Relaxed crystal structures

Cu3Nb7O19 (C2), relaxed in r2SCAN+U:
{"group": "C2", "cell": {"a": 6.502, "b": 10.504, "c": 10.386, "beta": 102.51}, "sites": [["Nb", "2a", 0, 0.99, 0], ["Cu", "2a", 0, 0.4696, 0], ["Cu", "4c", 0.7752, 0.249, 0.9975], ["Nb", "4c", 0.9379, 0.1464, 0.3134], ["Nb", "4c", 0.4276, 0.962, 0.3113], ["Nb", "4c", 0.4317, 0.3302, 0.3125], ["O", "4c", 0.9232, 0.1259, 0.1113], ["O", "4c", 0.3001, 0.9732, 0.11], ["O", "4c", 0.9001, 0.8617, 0.1167], ["O", "4c", 0.4199, 0.1531, 0.3097], ["O", "4c", 0.7417, 0.2904, 0.2985], ["O", "4c", 0.7285, 0.0153, 0.2961], ["O", "4c", 0.1263, -0.0006, 0.3239], ["O", "4c", 0.111, 0.3044, 0.2932], ["O", "2b", 0, 0.1571, 0.5], ["O", "2b", 0, 0.452, 0.5], ["O", "2b", 0, 0.848, 0.5]]}

Cu2Ta4O11 (P21/m), relaxed in r2SCAN+U:
{"group": "P2_1/m", "cell": {"a": 6.311, "b": 12.302, "c": 6.382, "beta": 122.13}, "sites": [["Ta", "2a", 0, 0, 0], ["Cu", "2b", 0.5, 0, 0], ["Cu", "2c", 0, 0, 0.5], ["Ta", "2e", 0.3072, 0.25, 0.323], ["Ta", "2e", 0.6648, 0.25, 0.9766], ["Ta", "2e", 0.0288, 0.25, 0.6952], ["O", "4f", 0.231, 0.0952, 0.2704], ["O", "4f", 0.7061, 0.0907, 0.9475], ["O", "4f", 0.0336, 0.09, 0.7517], ["O", "2e", 0.8958, 0.25, 0.3277], ["O", "2e", 0.6574, 0.25, 0.5426], ["O", "2e", 0.3927, 0.25, 0.0525], ["O", "2e", -0.0199, 0.25, -0.0205], ["O", "2e", 0.3276, 0.25, 0.653]]}

Cu2Ta4O11 (P1), relaxed in r2SCAN+U:
{"group": "P1", "cell": {"a": 6.434, "b": 6.181, "c": 6.57, "alpha": 98.98, "beta": 99.43, "gamma": 122.17}, "sites": [["Ta", "1a", 0.014, 0.014, 0.014], ["Cu", "1a", 0.4966, -0.0012, 0.0037], ["Cu", "1a", 0.9526, 0.4744, 0.9961], ["Ta", "1a", 0.5005, 0.4908, 0.5325], ["Ta", "1a", 0.7978, 0.1058, 0.4938], ["Ta", "1a", 0.1649, 0.8494, 0.5076], ["O", "1a", 0.9791, 0.4836, 0.5075], ["O", "1a", 0.167, 0.2115, 0.5483], ["O", "1a", 0.8042, 0.7664, 0.464], ["O", "1a", 0.4396, 0.7723, 0.5114], ["O", "1a", 0.5245, 0.1802, 0.5025], ["O", "1a", 0.3061, 0.3243, 0.2018], ["O", "1a", 0.691, 0.6444, 0.8243], ["O", "1a", 0.7717, 0.0239, 0.1836], ["O", "1a", 0.2119, 0.9611, 0.8257], ["O", "1a", 0.0676, 0.7989, 0.1934], ["O", "1a", 0.9013, 0.1709, 0.817]]}

Cu2Ta4O11 (Cc), relaxed in r2SCAN+U:
{"group": "Cc", "cell": {"a": 6.432, "b": 10.489, "c": 12.554, "beta": 99.05}, "sites": [["Ta", "4a", 0.26, 0.2625, 0.003], ["Cu", "4a", 0.7474, 0.2585, 0.9987], ["Cu", "4a", 0.9471, 0.4926, 0.9958], ["Ta", "4a", 0, 0.906, 0.2634], ["Ta", "4a", -0.0103, 0.2236, 0.2454], ["Ta", "4a", -0.0089, 0.5924, 0.2499], ["O", "4a", -0.0139, 0.4139, 0.252], ["O", "4a", 0.302, 0.2677, 0.2796], ["O", "4a", 0.676, 0.2621, 0.2286], ["O", "4a", 0.3059, 0.5557, 0.2509], ["O", "4a", 0.6758, 0.5606, 0.2512], ["O", "4a", 0.3825, 0.3827, 0.1014], ["O", "4a", 0.62, 0.386, 0.4092], ["O", "4a", 0.0064, 0.2355, 0.092], ["O", "4a", 0.9799, 0.2271, 0.4104], ["O", "4a", 0.4043, 0.1208, 0.0948], ["O", "4a", 0.5712, 0.1197, 0.4083]]}

LuCu6Ta7O22 (C2), relaxed in r2SCAN:
{"group": "C2", "cell": {"a": 6.469, "b": 10.545, "c": 13.484, "beta": 109.72}, "sites": [["Ta", "2a", 0, 0, 0], ["Lu", "2b", 0, -0.0033, 0.5], ["Cu", "2a", 0, 0.4761, 0], ["Cu", "4c", 0.7701, 0.2542, 0.9995], ["Cu", "2b", 0, 0.4696, 0.5], ["Cu", "4c", 0.2368, 0.2552, 0.5043], ["Ta", "4c", 0.0053, 0.1535, 0.2524], ["Ta", "4c", 0.498, 0.9709, 0.2484], ["Ta", "4c", 0.4983, 0.3372, 0.2466], ["O", "4c", 0.9426, 0.1331, 0.0901], ["O", "4c", 0.3232, 0.9802, 0.0871], ["O", "4c", 0.9264, 0.8676, 0.091], ["O", "4c", 0.4906, 0.1595, 0.2427], ["O", "4c", 0.811, 0.3015, 0.2449], ["O", "4c", 0.7938, 0.0155, 0.2317], ["O", "4c", 0.2001, 0.009, 0.2607], ["O", "4c", 0.1748, 0.3065, 0.2369], ["O", "4c", 0.0791, 0.1461, 0.4021], ["O", "4c", 0.6382, 0.9736, 0.3992], ["O", "4c", 0.0756, 0.8576, 0.3961]]}

LuCu6Ta7O22 (R-3), relaxed in r2SCAN:
{"group": "R-3", "cell": {"a": 6.25, "c": 38.046}, "sites": [["Lu", "3a", 0, 0, 0], ["Ta", "3b", 0, 0, 0.5], ["Ta", "18f", 0.3071, 0.3336, 0.0836], ["Cu", "9e", 0.5, 0, 0], ["Cu", "9d", 0.5, 0, 0.5], ["O", "18f", 0.2704, 0.3051, 0.0335], ["O", "18f", 0.3003, 0.3875, 0.1369], ["O", "18f", 0.9135, 0.3333, 0.0854], ["O", "6c", 0, 0, 0.0913], ["O", "6c", 0, 0, 0.4134]]}

LuCu6Ta7O22 (C2), relaxed in r2SCAN+U:
{"group": "C2", "cell": {"a": 6.493, "b": 10.521, "c": 13.459, "beta": 109.19}, "sites": [["Ta", "2a", 0, 0, 0], ["Lu", "2b", 0, 0.3231, 0.5], ["Cu", "2a", 0, 0.4772, 0], ["Cu", "4c", 0.7657, 0.255, 0.9982], ["Cu", "2b", 0, 0.8436, 0.5], ["Cu", "4c", 0.227, 0.0608, 0.5055], ["Ta", "4c", 0.0073, 0.1573, 0.2526], ["Ta", "4c", 0.4984, 0.9743, 0.2447], ["Ta", "4c", 0.5044, 0.341, 0.2498], ["O", "4c", 0.9406, 0.1336, 0.0898], ["O", "4c", 0.3207, 0.9812, 0.0864], ["O", "4c", 0.9294, 0.8699, 0.093], ["O", "4c", 0.496, 0.1587, 0.2417], ["O", "4c", 0.8074, 0.3026, 0.2344], ["O", "4c", 0.8056, 0.0137, 0.2416], ["O", "4c", 0.1966, 0.0119, 0.2594], ["O", "4c", 0.1861, 0.3063, 0.2389], ["O", "4c", 0.0786, 0.1734, 0.4017], ["O", "4c", 0.6437, 0.3402, 0.4003], ["O", "4c", 0.0894, 0.456, 0.3939]]}

LuCu6Ta7O22 (C2), relaxed in r2SCAN+U:
{"group": "C2", "cell": {"a": 6.399, "b": 10.633, "c": 12.73, "beta": 89.86}, "sites": [["Ta", "2a", 0, 0, 0], ["Lu", "2b", 0, 0.3364, 0.5], ["Cu", "2a", 0, 0.4827, 0], ["Cu", "4c", 0.781, 0.2604, 0.9989], ["Cu", "2b", 0, 0.8559, 0.5], ["Cu", "4c", 0.788, 0.0727, 0.5014], ["Ta", "4c", 0.8443, 0.1675, 0.2496], ["Ta", "4c", 0.3191, 0.9859, 0.2476], ["Ta", "4c", 0.3197, 0.3498, 0.2502], ["O", "4c", 0.8937, 0.1388, 0.0916], ["O", "4c", 0.2597, 0.9864, 0.0881], ["O", "4c", 0.8551, 0.8759, 0.0915], ["O", "4c", 0.2877, 0.168, 0.2424], ["O", "4c", 0.6296, 0.2982, 0.2454], ["O", "4c", 0.63, 0.0367, 0.2426], ["O", "4c", 0.0053, 0.0054, 0.2617], ["O", "4c", 0.005, 0.3298, 0.2258], ["O", "4c", 0.8809, 0.1847, 0.3983], ["O", "4c", 0.2851, 0.3508, 0.3999], ["O", "4c", 0.837, 0.4706, 0.3967]]}

LuCu6Ta7O22 (P2/c), relaxed in r2SCAN+U:
{"group": "P2/n", "cell": {"a": 10.666, "b": 6.393, "c": 13.13, "beta": 105.7}, "sites": [["Lu", "2a", 0, 0, 0], ["Ta", "2b", 0.5, 0.5, 0], ["Cu", "2c", 0, 0.5, 0], ["Cu", "2d", 0.5, 0, 0], ["Cu", "4g", 0.2537, 0.2538, 0.0015], ["Cu", "4g", 0.2559, 0.7516, 1.0013], ["Ta", "2e", 0.25, 0.16, 0.25], ["Ta", "2f", 0.75, 0.6514, 0.25], ["Ta", "4g", 0.0663, 0.6826, 0.2462], ["Ta", "4g", 0.569, 0.1818, 0.2519], ["O", "2e", 0.25, 0.7143, 0.25], ["O", "2f", 0.75, 0.2166, 0.25], ["O", "4g", 0.3817, 0.3729, 0.2497], ["O", "4g", 0.879, 0.8713, 0.2541], ["O", "4g", 0.0901, -0.0046, 0.2654], ["O", "4g", 0.5945, 0.497, 0.2665], ["O", "4g", 0.1863, 0.111, 0.0985], ["O", "4g", 0.0087, 0.7144, 0.0967], ["O", "4g", 0.8961, 0.1678, 0.0985], ["O", "4g", 0.6714, 0.6025, 0.0939], ["O", "4g", 0.5139, 0.241, 0.0893], ["O", "4g", 0.411, 0.6499, 0.0935]]}
